Relaxed structures: Zn0.5625Cd0.4375Se/Cd0.125Mg0.875Se on InP(001)

Each layer is strained to the substrate's lattice, and an alloy is one quasirandom cell.

A superlattice of the two layers (Cd15Mg20Se48Zn13), relaxed in r2SCAN:
96
Lattice="8.3226 0 0 0 8.3226 0 0 0 35.5504" pbc="T T T"
Zn 0.028 0.014 0.6
Zn 4.134 0.02 0.596
Zn 0.031 4.145 0.671
Cd 4.127 4.163 0.671
Se 6.239 0.006 1.877
Se 2.082 0.084 1.986
Se 6.351 4.167 2.075
Se 1.969 4.058 2.187
Zn 2.057 1.998 3.536
Cd 6.249 2.014 3.58
Cd 2.064 6.302 3.578
Cd 6.257 6.322 3.576
Se 0.122 1.944 5.04
Se 4.028 1.959 5.015
Se 4.161 6.347 5.167
Se 8.321 6.348 5.196
Zn 0.035 0.034 6.568
Zn 4.116 0.037 6.56
Cd 0.049 4.098 6.559
Cd 4.111 4.105 6.555
Se 6.246 0.123 7.852
Se 2.064 0.004 7.979
Se 6.241 4.044 8.09
Se 2.081 4.165 8.222
Zn 2.056 2.013 9.427
Zn 6.268 2.006 9.421
Zn 2.056 6.32 9.438
Cd 6.273 6.319 9.428
Se 4.162 1.933 10.712
Se 0.002 2.044 10.813
Se 4.047 6.374 10.846
Se 0.12 6.262 10.945
Zn 0.039 4.113 12.201
Cd 4.118 4.109 12.185
Zn 0.035 0.036 12.257
Zn 4.123 0.041 12.255
Se 6.238 0.011 13.532
Se 6.346 4.154 13.579
Se 2.081 0.129 13.66
Se 1.975 4.026 13.711
Cd 2.076 6.254 15.122
Cd 6.249 6.259 15.149
Zn 2.059 2.063 15.185
Cd 6.239 2.068 15.181
Se 0.101 2.115 16.666
Se 4.042 2.087 16.661
Se 0.01 6.193 16.742
Se 4.154 6.242 16.744
Mg 4.128 0.021 18.183
Mg 0.032 4.138 18.228
Mg 4.127 4.147 18.195
Cd 0.037 0.015 18.253
Se 2.088 4.159 19.746
Se 6.234 4.2 19.652
Se 6.171 8.284 19.714
Se 2.16 0.005 19.81
Mg 6.236 6.227 21.225
Mg 2.088 2.099 21.256
Cd 6.232 2.099 21.252
Mg 2.09 6.228 21.255
Se 4.174 6.237 22.742
Se 8.315 6.241 22.728
Se 0.053 2.086 22.793
Se 4.105 2.089 22.81
Mg 0.002 8.309 24.248
Mg 4.162 8.307 24.249
Mg 0.003 4.181 24.251
Mg 4.163 4.181 24.253
Se 6.242 0.002 25.741
Se 2.088 4.17 25.735
Se 6.24 4.165 25.732
Se 2.083 8.321 25.745
Mg 2.1 2.09 27.225
Mg 6.228 2.089 27.227
Mg 2.1 6.24 27.223
Mg 6.226 6.24 27.225
Se 0.002 2.15 28.683
Se 4.164 2.089 28.75
Se 0.005 6.172 28.665
Se 4.16 6.244 28.734
Mg 0.009 4.171 30.244
Mg 4.157 4.175 30.244
Cd 0.015 8.313 30.194
Mg 4.159 8.32 30.228
Se 6.248 4.245 31.721
Se 6.211 8.252 31.742
Se 2.079 4.174 31.75
Se 2.123 8.318 31.772
Mg 2.055 2.087 33.222
Cd 6.268 2.091 33.244
Mg 2.061 6.245 33.263
Mg 6.274 6.247 33.319
Se 4.099 2 34.724
Se 4.142 6.339 34.729
Se 0.06 2.103 34.822
Se 0.033 6.222 34.834
